Relaxed structures from a DFT study of Te on Ge's site at the extrinsic stacking fault on (111) in Ge (Fd-3m)

They can include metastable forms, forms that only their symmetry keeps from distorting, and reference structures, such as a clean host or a free molecule. Many lattices were held, and may come from another functional. Learned potentials proposed many of the starting structures, and made any amorphous part.

A periodic cell with the fault and a point defect at one site (167 Ge and 1 Te atoms), relaxed in r2SCAN:
168
Lattice="12.0491 -6.9566 0 0 13.9131 0 0 0 22.9983" pbc="T T T"
Te 0.001 0 0.166
Ge 6.026 -3.479 2.45
Ge 10.029 -3.461 2.444
Ge 4.04 0.001 2.444
Ge 2.022 3.496 2.444
Ge 6.024 3.476 2.449
Ge 10.031 3.457 2.445
Ge 0.002 6.956 2.45
Ge 8.011 6.956 2.444
Ge 2.019 10.413 2.444
Ge 8.034 0 2.457
Ge 4.018 6.956 2.457
Ge 8.032 -4.638 3.267
Ge 2.073 -1.197 3.262
Ge 6.037 -1.164 3.268
Ge 10.04 -1.149 3.268
Ge 4.018 2.318 3.268
Ge 8.024 2.311 3.269
Ge 0.001 2.391 3.262
Ge 2.012 5.807 3.267
Ge 6.015 5.791 3.269
Ge 9.98 5.761 3.259
Ge 0.001 9.272 3.268
Ge 4.026 9.267 3.268
Ge 0.001 -0.001 3.606
Ge 8.04 -4.643 5.729
Ge 2.06 -1.19 5.727
Ge 6.032 -1.172 5.73
Ge 10.049 -1.15 5.729
Ge 4.009 2.313 5.729
Ge 8.02 2.32 5.73
Ge 0 2.377 5.727
Ge 2.003 5.807 5.729
Ge 6.02 5.783 5.73
Ge 9.994 5.768 5.724
Ge 0.001 9.282 5.729
Ge 4.03 9.275 5.729
Ge 10.059 -5.807 6.516
Ge 8.045 -2.318 6.536
Ge 1.992 1.148 6.516
Ge 6.022 1.149 6.536
Ge 10.035 1.167 6.536
Ge 4.008 4.638 6.536
Ge 2.017 8.124 6.536
Ge 6.029 8.105 6.535
Ge 0.002 11.613 6.516
Ge 4.051 -2.339 6.585
Ge 8.004 4.62 6.586
Ge 0.001 4.675 6.585
Ge 10.043 -5.799 9.001
Ge 4.037 -2.331 9.048
Ge 8.036 -2.319 9.018
Ge 2.007 1.158 9.001
Ge 6.024 1.157 9.018
Ge 10.04 1.161 9.017
Ge 4.014 4.637 9.017
Ge 8.013 4.626 9.048
Ge 0 4.661 9.048
Ge 2.01 8.118 9.018
Ge 6.027 8.113 9.017
Ge 0 11.596 9.001
Ge 8.037 -4.641 9.831
Ge 2.012 -1.163 9.828
Ge 6.034 -1.158 9.85
Ge 10.034 -1.153 9.85
Ge 0 2.323 9.828
Ge 4.012 2.316 9.832
Ge 8.03 2.309 9.85
Ge 2.015 5.803 9.85
Ge 6.015 5.799 9.849
Ge 10.037 5.794 9.828
Ge 0 9.279 9.832
Ge 4.019 9.265 9.849
Ge 8.033 -4.637 12.285
Ge 2.009 -1.159 12.283
Ge 6.031 -1.155 12.299
Ge 10.036 -1.155 12.298
Ge 0.001 2.319 12.282
Ge 4.018 2.32 12.286
Ge 8.034 2.313 12.298
Ge 2.015 5.801 12.298
Ge 6.02 5.801 12.298
Ge 10.042 5.798 12.283
Ge 0.001 9.276 12.286
Ge 4.017 9.269 12.298
Ge 6.024 -3.478 13.107
Ge 10.041 -3.478 13.105
Ge 0 0 13.105
Ge 4.016 0 13.106
Ge 8.033 0 13.128
Ge 2.008 3.478 13.105
Ge 6.025 3.479 13.107
Ge 10.041 3.479 13.106
Ge 0 6.957 13.107
Ge 4.017 6.957 13.128
Ge 8.033 6.957 13.105
Ge 2.008 10.436 13.106
Ge 6.021 -3.477 15.586
Ge 10.038 -3.477 15.584
Ge 0 0.001 15.585
Ge 4.018 0.002 15.584
Ge 8.033 0 15.601
Ge 2.011 3.48 15.584
Ge 6.027 3.48 15.585
Ge 10.041 3.476 15.585
Ge 0 6.954 15.586
Ge 4.016 6.957 15.601
Ge 8.03 6.959 15.584
Ge 2.008 10.432 15.584
Ge 8.029 -4.634 16.403
Ge 2.011 -1.16 16.4
Ge 6.023 -1.159 16.412
Ge 10.043 -1.16 16.413
Ge 0.001 2.322 16.4
Ge 4.021 2.322 16.403
Ge 8.034 2.321 16.413
Ge 2.007 5.797 16.412
Ge 6.027 5.798 16.412
Ge 10.039 5.797 16.4
Ge 0 9.272 16.403
Ge 4.016 9.278 16.413
Ge 8.018 -4.629 18.859
Ge 2.022 -1.167 18.856
Ge 6.024 -1.159 18.868
Ge 10.04 -1.16 18.868
Ge 0 2.335 18.856
Ge 4.032 2.328 18.858
Ge 8.034 2.319 18.868
Ge 2.009 5.796 18.867
Ge 6.025 5.798 18.868
Ge 10.027 5.789 18.856
Ge 0 9.259 18.86
Ge 4.015 9.275 18.868
Ge 10.039 -5.795 19.637
Ge 2.013 1.162 19.636
Ge 0 11.591 19.638
Ge 4.023 -2.323 19.693
Ge 8.032 -2.314 19.691
Ge 6.029 1.159 19.69
Ge 10.039 1.156 19.691
Ge 0.001 4.646 19.692
Ge 4.019 4.642 19.69
Ge 8.026 4.634 19.692
Ge 2.012 8.113 19.69
Ge 6.021 8.116 19.69
Ge 9.912 -5.722 22.077
Ge 4.023 -2.322 22.149
Ge 8.019 -2.312 22.148
Ge 10.041 1.143 22.148
Ge 2.138 1.233 22.076
Ge 6.039 1.167 22.148
Ge 0.002 4.644 22.149
Ge 4.031 4.645 22.147
Ge 8.028 4.634 22.149
Ge 2.008 8.1 22.148
Ge 6.011 8.124 22.148
Ge 0 11.445 22.078
Ge 6.027 -3.479 22.989
Ge 10.034 -3.442 22.986
Ge 4.053 -0.01 22.986
Ge 8.033 -0.001 22.993
Ge 2.019 3.514 22.986
Ge 6.025 3.478 22.988
Ge 10.016 3.452 22.986
Ge 7.998 6.946 22.986
Ge 0.001 6.957 22.989
Ge 4.017 6.956 22.992
Ge 2.036 10.409 22.987

A periodic cell with the fault and a point defect at one site (167 Ge and 1 Te atoms), relaxed in r2SCAN:
168
Lattice="12.0491 -6.9566 0 0 13.9131 0 0 0 22.9983" pbc="T T T"
Ge 4.056 -0.049 0.012
Ge 1.986 3.536 0.012
Ge 6.019 -3.473 2.438
Ge 10.028 -3.478 2.445
Ge 8.042 -0.008 2.439
Ge 6.022 3.476 2.427
Ge 0.003 6.948 2.438
Ge 4.015 6.968 2.439
Ge 2.002 10.423 2.446
Ge 4.024 -0.007 2.458
Ge 2.006 3.488 2.458
Ge 10.033 3.456 2.451
Ge 8.009 6.96 2.451
Ge 12.021 6.94 2.609
Ge 12.043 -4.61 3.283
Ge 6.034 -1.161 3.272
Ge 10.044 -1.159 3.268
Ge 4.016 2.318 3.26
Ge 8.019 2.308 3.263
Ge 12.047 2.307 3.265
Ge 2.012 5.805 3.273
Ge 6.008 5.79 3.263
Ge 9.987 5.766 3.285
Ge 4.018 9.277 3.268
Ge 8.022 9.279 3.264
Ge 2.03 12.734 3.283
Ge 12.046 -4.638 5.738
Ge 6.034 -1.161 5.725
Ge 10.043 -1.165 5.724
Ge 4.018 2.319 5.717
Ge 8.03 2.315 5.72
Ge 12.047 2.315 5.721
Ge 2.012 5.805 5.726
Ge 6.021 5.795 5.72
Ge 10.032 5.791 5.74
Ge 4.013 9.279 5.724
Ge 8.029 9.274 5.721
Ge 2.007 12.75 5.738
Ge 4.025 -2.318 6.549
Ge 8.036 -2.323 6.549
Ge 2.011 1.161 6.543
Ge 6.025 1.158 6.544
Ge 10.039 1.156 6.538
Ge 0.005 4.644 6.548
Ge 4.016 4.637 6.544
Ge 12.047 4.632 6.547
Ge 2.007 8.12 6.549
Ge 6.022 8.115 6.539
Ge 10.035 8.116 6.547
Ge 8.023 4.631 6.551
Ge 4.019 -2.317 9.026
Ge 8.037 -2.321 9.026
Ge 2.009 1.159 9.022
Ge 6.026 1.159 9.022
Ge 10.043 1.157 9.016
Ge 0.003 4.638 9.026
Ge 4.017 4.638 9.022
Ge 8.03 4.635 9.027
Ge 2.009 8.119 9.025
Ge 6.024 8.118 9.016
Ge 10.04 8.114 9.025
Ge -0.001 11.593 9.025
Ge 6.028 -1.16 9.842
Ge 10.043 -1.159 9.843
Ge -0.001 2.317 9.841
Ge 4.017 2.319 9.843
Ge 8.036 2.314 9.838
Ge 12.047 2.317 9.843
Ge 2.01 5.799 9.842
Ge 6.023 5.801 9.838
Ge 10.038 5.795 9.845
Ge 4.018 9.276 9.843
Ge 8.03 9.273 9.843
Ge 2.007 12.753 9.842
Ge 12.048 -4.638 12.293
Ge 6.028 -1.16 12.293
Ge 10.042 -1.157 12.294
Ge 4.019 2.32 12.295
Ge 8.04 2.317 12.288
Ge 12.048 2.317 12.294
Ge 2.01 5.8 12.293
Ge 6.026 5.804 12.288
Ge 10.041 5.797 12.298
Ge 4.019 9.275 12.295
Ge 8.031 9.275 12.294
Ge 2.008 12.752 12.294
Ge 6.024 -3.478 13.116
Ge 10.037 -3.477 13.108
Ge 0 0 13.116
Ge 4.017 -0.004 13.109
Ge 8.033 0 13.116
Ge 2.005 3.48 13.109
Ge 6.036 3.484 13.093
Ge 10.042 3.477 13.117
Ge 0.001 6.956 13.116
Ge 4.017 6.956 13.116
Ge 8.033 6.957 13.117
Ge 2.008 10.43 13.109
Ge 6.025 -3.475 15.595
Ge 10.042 -3.471 15.584
Ge 0.003 0.001 15.596
Ge 4.021 0.007 15.584
Ge 8.032 0.002 15.596
Ge 2.016 3.479 15.584
Ge 6.044 3.489 15.561
Ge 10.044 3.476 15.597
Ge 0.003 6.955 15.595
Ge 4.018 6.954 15.596
Ge 8.032 6.96 15.597
Ge 2.015 10.431 15.585
Ge 8.037 -4.632 16.41
Ge 12.048 -4.629 16.402
Ge 6.023 -1.157 16.416
Ge 10.042 -1.156 16.416
Ge 4.047 2.336 16.372
Ge 8.034 2.322 16.415
Ge 2.01 5.794 16.416
Ge 6.028 5.796 16.415
Ge 10.042 5.798 16.411
Ge 0.007 9.276 16.411
Ge 4.02 9.274 16.416
Ge 2.015 12.748 16.402
Ge 4.006 2.313 18.821
Ge 12.036 -4.632 18.857
Ge 6.024 -1.15 18.875
Ge 10.042 -1.162 18.875
Ge 8.017 2.305 18.876
Ge 12.047 2.301 18.871
Ge 2.016 5.791 18.875
Ge 6.005 5.79 18.876
Ge 10.021 5.786 18.871
Ge 4.014 9.277 18.875
Ge 8.016 9.282 18.87
Ge 2.006 12.739 18.857
Ge 1.988 1.148 19.623
Ge 4.018 -2.319 19.692
Ge 8.031 -2.315 19.693
Ge 6.002 1.164 19.708
Ge 10.035 1.157 19.692
Ge 0.001 4.639 19.692
Ge 4.01 4.615 19.708
Ge 8.015 4.627 19.689
Ge 12.042 4.628 19.66
Ge 2.011 8.112 19.694
Ge 6.02 8.112 19.692
Ge 10.029 8.114 19.659
Ge 2.978 1.719 21.758
Ge 12.022 4.486 22.115
Ge 8 4.618 22.148
Ge 9.896 8.168 22.114
Ge 8.035 -2.299 22.152
Ge 12.037 -2.305 22.153
Ge 6.055 1.123 22.174
Ge 10.076 1.152 22.152
Ge 4.001 4.682 22.174
Ge 2.027 8.107 22.152
Ge 6.036 8.149 22.152
Ge 4.022 11.577 22.153
Te 0.154 0.089 22.924
Ge 6.04 -3.464 22.977
Ge 10.031 -3.452 22.984
Ge 8.086 0.008 22.979
Ge 5.99 3.458 22.965
Ge 9.988 3.456 22.993
Ge 7.987 6.922 22.993
Ge 0.021 6.963 22.977
Ge 4.05 6.998 22.979
Ge 2.027 10.413 22.985

A periodic cell with the fault and a point defect at one site (167 Ge and 1 Te atoms), relaxed in r2SCAN:
168
Lattice="12.0491 -6.9566 0 0 13.9131 0 0 0 22.9983" pbc="T T T"
Te 0.733 -0.424 0.28
Ge 10.003 -3.458 2.401
Ge 4.007 0.007 2.436
Ge 8.025 0.006 2.435
Ge 12.036 -0.004 2.433
Ge 2.01 3.48 2.443
Ge 6.018 3.486 2.433
Ge 10.038 3.47 2.443
Ge 4.005 6.957 2.436
Ge 7.994 6.974 2.401
Ge 1.995 10.434 2.436
Ge 6.013 10.439 2.43
Ge 12.017 6.971 2.76
Ge 12.015 -4.555 3.288
Ge 6.016 -1.156 3.256
Ge 10.028 -1.155 3.256
Ge 4.019 2.32 3.262
Ge 8.021 2.323 3.258
Ge 12.047 2.312 3.262
Ge 1.998 5.802 3.257
Ge 6.013 5.802 3.256
Ge 9.95 5.781 3.288
Ge 4.008 9.278 3.257
Ge 8.021 9.28 3.256
Ge 2.042 12.731 3.345
Ge 12.044 -4.624 5.745
Ge 6.021 -1.161 5.718
Ge 10.037 -1.16 5.715
Ge 4.011 2.32 5.721
Ge 8.026 2.317 5.717
Ge 12.042 2.318 5.72
Ge 2.004 5.799 5.717
Ge 6.021 5.796 5.715
Ge 10.024 5.791 5.745
Ge 4.013 9.274 5.718
Ge 8.023 9.278 5.714
Ge 2.037 12.734 5.786
Ge 8.031 -2.317 6.539
Ge 6.02 1.158 6.54
Ge 10.035 1.158 6.539
Ge 4.013 4.641 6.539
Ge 2.005 8.118 6.54
Ge 6.02 8.113 6.539
Ge 10.03 8.12 6.543
Ge 12.047 -2.305 6.557
Ge 2.008 1.16 6.552
Ge 8.018 4.629 6.557
Ge 12.047 4.634 6.551
Ge 4.04 11.578 6.579
Ge 10.034 -5.794 9.023
Ge 8.027 -2.317 9.018
Ge 12.042 -2.311 9.032
Ge 2.003 1.165 9.029
Ge 6.019 1.161 9.02
Ge 10.035 1.162 9.019
Ge 4.01 4.639 9.019
Ge 8.022 4.637 9.032
Ge 12.04 4.637 9.028
Ge 2.002 8.118 9.019
Ge 6.019 8.117 9.018
Ge 4.021 11.59 9.047
Ge 12.041 -4.634 9.844
Ge 6.025 -1.155 9.849
Ge 10.03 -1.155 9.843
Ge 4.012 2.322 9.844
Ge 8.026 2.317 9.844
Ge 12.042 2.318 9.844
Ge 2.004 5.8 9.844
Ge 6.014 5.8 9.843
Ge 10.032 5.799 9.844
Ge 4.011 9.269 9.849
Ge 8.024 9.278 9.841
Ge 2.003 12.755 9.843
Ge 8.023 -4.633 12.293
Ge 12.041 -4.635 12.297
Ge 2.002 -1.157 12.295
Ge 6.022 -1.153 12.298
Ge 10.032 -1.156 12.294
Ge 4.013 2.322 12.296
Ge 8.029 2.32 12.295
Ge 12.044 2.319 12.296
Ge 2.005 5.799 12.295
Ge 6.017 5.802 12.294
Ge 10.034 5.802 12.297
Ge 4.009 9.273 12.298
Ge 10.031 -3.475 13.113
Ge 4.011 0.002 13.115
Ge 8.027 0.003 13.122
Ge 12.042 -0.002 13.11
Ge 2.001 3.479 13.114
Ge 6.021 3.483 13.11
Ge 10.035 3.481 13.113
Ge 4.009 6.957 13.122
Ge 8.024 6.961 13.113
Ge 12.042 6.959 13.117
Ge 2.002 10.436 13.114
Ge 6.013 10.44 13.11
Ge 10.026 -3.476 15.59
Ge 4.011 0.002 15.593
Ge 8.025 0.003 15.599
Ge 12.038 -0.009 15.587
Ge 1.999 3.477 15.592
Ge 6.024 3.488 15.587
Ge 10.035 3.482 15.592
Ge 4.008 6.958 15.599
Ge 8.022 6.964 15.59
Ge 12.036 6.961 15.596
Ge 2.001 10.435 15.593
Ge 6.013 10.439 15.586
Ge 12.035 -4.632 16.412
Ge 6.017 -1.158 16.416
Ge 10.031 -1.16 16.418
Ge 4.019 2.326 16.398
Ge 8.029 2.324 16.412
Ge 12.043 2.31 16.398
Ge 2 5.795 16.412
Ge 6.019 5.803 16.418
Ge 10.027 5.803 16.413
Ge 4.01 9.278 16.416
Ge 8.017 9.283 16.413
Ge 1.999 12.757 16.411
Ge 11.992 -4.634 18.866
Ge 6.025 -1.159 18.874
Ge 10.03 -1.163 18.876
Ge 4.03 2.33 18.852
Ge 8.028 2.326 18.867
Ge 12.043 2.296 18.851
Ge 1.997 5.792 18.868
Ge 6.02 5.804 18.875
Ge 10.006 5.839 18.867
Ge 4.013 9.27 18.873
Ge 8.031 9.273 18.867
Ge 2.012 12.748 18.871
Ge 1.99 1.184 19.607
Ge 12.017 4.636 19.607
Ge 8.025 -2.326 19.698
Ge 12.04 -2.319 19.694
Ge 6.03 1.16 19.688
Ge 10.031 1.157 19.688
Ge 4.012 4.643 19.689
Ge 8.026 4.64 19.694
Ge 2.008 8.106 19.688
Ge 6.024 8.122 19.697
Ge 4.019 11.59 19.693
Ge 10.01 8.131 19.763
Ge 2.25 1.328 22.035
Ge 12.021 4.341 22.035
Ge 6.099 1.167 22.146
Ge 2.036 8.04 22.146
Ge 8.035 -2.329 22.158
Ge 11.986 -2.32 22.153
Ge 10.046 1.141 22.15
Ge 4.033 4.64 22.151
Ge 7.997 4.685 22.153
Ge 10.234 8.002 22.228
Ge 6.032 8.115 22.156
Ge 4.007 11.594 22.15
Ge 10.01 -3.553 22.94
Ge 8.08 7.015 22.939
Ge 4.111 0.01 22.966
Ge 8.062 -0.019 22.974
Ge 6.029 3.474 22.972
Ge 9.953 3.45 22.98
Ge 1.986 3.565 22.98
Ge 0.002 6.947 22.972
Ge 4.048 6.939 22.975
Ge 2.042 10.341 22.966
Ge 6.019 10.435 22.966

A periodic cell with the fault and a point defect at one site (167 Ge and 1 Te atoms), relaxed in r2SCAN:
168
Lattice="12.0491 -6.9566 0 0 13.9131 0 0 0 22.9983" pbc="T T T"
Ge 4.023 0.007 2.449
Ge 8.03 -0.004 2.444
Ge 2.02 3.475 2.449
Ge 6.028 3.477 2.44
Ge 0 6.947 2.44
Ge 4.014 6.951 2.444
Ge 6.019 10.435 2.44
Ge 10.027 -3.478 2.451
Ge 10.043 3.461 2.452
Ge 8.021 6.962 2.453
Ge 2.004 10.418 2.45
Ge 12.038 6.947 2.738
Ge 12.047 -4.594 3.303
Ge 6.027 -1.164 3.268
Ge 10.039 -1.157 3.267
Ge 4.026 2.321 3.27
Ge 8.027 2.311 3.269
Ge 2.008 5.795 3.268
Ge 6.017 5.792 3.269
Ge 9.991 5.765 3.309
Ge 0 9.261 3.27
Ge 4.02 9.268 3.268
Ge 8.023 9.277 3.271
Ge 2.049 12.725 3.303
Ge 8.032 -4.637 5.726
Ge 6.026 -1.163 5.725
Ge 10.042 -1.16 5.723
Ge 0.002 2.333 5.75
Ge 4.021 2.319 5.725
Ge 8.032 2.317 5.725
Ge 2.008 5.796 5.725
Ge 6.025 5.794 5.725
Ge 0.002 9.27 5.726
Ge 4.019 9.272 5.724
Ge 2.024 -1.169 5.75
Ge 10.026 5.786 5.754
Ge 10.042 -5.798 6.54
Ge 8.036 -2.317 6.542
Ge 2.012 1.159 6.542
Ge 6.028 1.157 6.54
Ge 10.041 1.157 6.54
Ge 4.018 4.638 6.54
Ge 2.013 8.114 6.541
Ge 6.025 8.113 6.541
Ge 0.002 11.591 6.54
Ge 8.018 4.627 6.566
Ge -0.001 4.654 6.562
Ge 4.032 11.581 6.563
Ge 10.043 -5.799 9.019
Ge 8.034 -2.32 9.019
Ge 2.009 1.158 9.02
Ge 6.027 1.157 9.018
Ge 10.043 1.157 9.018
Ge 0.001 4.645 9.035
Ge 4.018 4.636 9.018
Ge 8.024 4.63 9.038
Ge 2.011 8.114 9.018
Ge 6.026 8.114 9.019
Ge 0.001 11.593 9.019
Ge 4.024 11.587 9.036
Ge 8.034 -4.639 9.839
Ge 2.01 -1.162 9.839
Ge 6.03 -1.159 9.843
Ge 10.037 -1.159 9.843
Ge 0.001 2.319 9.839
Ge 4.019 2.317 9.838
Ge 8.035 2.31 9.844
Ge 2.014 5.797 9.843
Ge 6.021 5.799 9.844
Ge 10.04 5.794 9.838
Ge 0.002 9.273 9.838
Ge 4.017 9.268 9.844
Ge 8.037 -4.637 12.292
Ge 2.013 -1.158 12.291
Ge 6.032 -1.156 12.293
Ge 10.042 -1.159 12.291
Ge 0.006 2.319 12.29
Ge 4.024 2.321 12.292
Ge 8.041 2.314 12.291
Ge 2.018 5.798 12.293
Ge 6.027 5.801 12.291
Ge 10.045 5.796 12.291
Ge 0.006 9.275 12.292
Ge 4.02 9.272 12.291
Ge 6.026 -3.476 13.104
Ge 10.047 -3.476 13.107
Ge 0.004 0 13.11
Ge 4.022 0.001 13.108
Ge 8.039 -0.001 13.116
Ge 2.015 3.479 13.108
Ge 6.037 3.482 13.1
Ge 10.046 3.478 13.108
Ge 0.005 6.952 13.103
Ge 4.022 6.958 13.116
Ge 8.038 6.957 13.109
Ge 2.016 10.436 13.107
Ge 6.021 -3.476 15.578
Ge 10.044 -3.476 15.584
Ge 0.004 -0.001 15.59
Ge 4.023 0.001 15.584
Ge 8.036 -0.002 15.592
Ge 2.014 3.479 15.584
Ge 6.039 3.484 15.574
Ge 10.044 3.473 15.584
Ge 0.002 6.947 15.577
Ge 4.02 6.956 15.592
Ge 8.033 6.957 15.585
Ge 2.014 10.431 15.584
Ge 8.029 -4.632 16.389
Ge 2.016 -1.161 16.402
Ge 6.028 -1.161 16.408
Ge 10.046 -1.159 16.41
Ge 0.005 2.322 16.402
Ge 4.035 2.327 16.386
Ge 8.038 2.319 16.409
Ge 2.011 5.796 16.408
Ge 6.03 5.797 16.409
Ge 10.043 5.795 16.403
Ge 0.006 9.264 16.389
Ge 4.022 9.276 16.41
Ge 8.019 -4.627 18.845
Ge 4.043 2.33 18.839
Ge 0.006 9.252 18.844
Ge 2.026 -1.168 18.862
Ge 6.031 -1.161 18.866
Ge 10.043 -1.158 18.868
Ge 0.005 2.333 18.862
Ge 8.036 2.313 18.867
Ge 2.013 5.797 18.866
Ge 6.025 5.797 18.867
Ge 10.029 5.787 18.862
Ge 4.022 9.27 18.868
Ge 10.031 -5.792 19.632
Ge 2.033 1.17 19.621
Ge 0.003 11.577 19.63
Ge 4.03 -2.326 19.687
Ge 8.038 -2.319 19.688
Ge 6.028 1.156 19.688
Ge 10.046 1.161 19.69
Ge 0.004 4.647 19.687
Ge 4.019 4.637 19.688
Ge 8.026 4.63 19.686
Ge 2.014 8.115 19.688
Ge 6.031 8.114 19.691
Ge 2.247 1.294 22.041
Ge 9.814 -5.665 22.054
Ge 4.031 -2.323 22.143
Ge 8.02 -2.305 22.144
Ge 10.044 1.139 22.148
Ge 6.051 1.164 22.145
Ge 0.007 4.646 22.143
Ge 8.028 4.631 22.14
Ge 4.037 4.652 22.145
Ge 2.017 8.092 22.144
Ge 6.011 8.122 22.148
Ge 0.004 11.324 22.052
Ge 6.036 -3.481 22.979
Ge 10.032 -3.423 22.989
Te 0.008 0 22.977
Ge 4.077 -0.014 22.986
Ge 8.038 -0.003 22.981
Ge 10.004 3.44 22.989
Ge 2.03 3.532 22.986
Ge 6.023 3.474 22.978
Ge 7.985 6.938 22.99
Ge 0.007 6.962 22.978
Ge 4.02 6.956 22.981
Ge 2.055 10.394 22.988
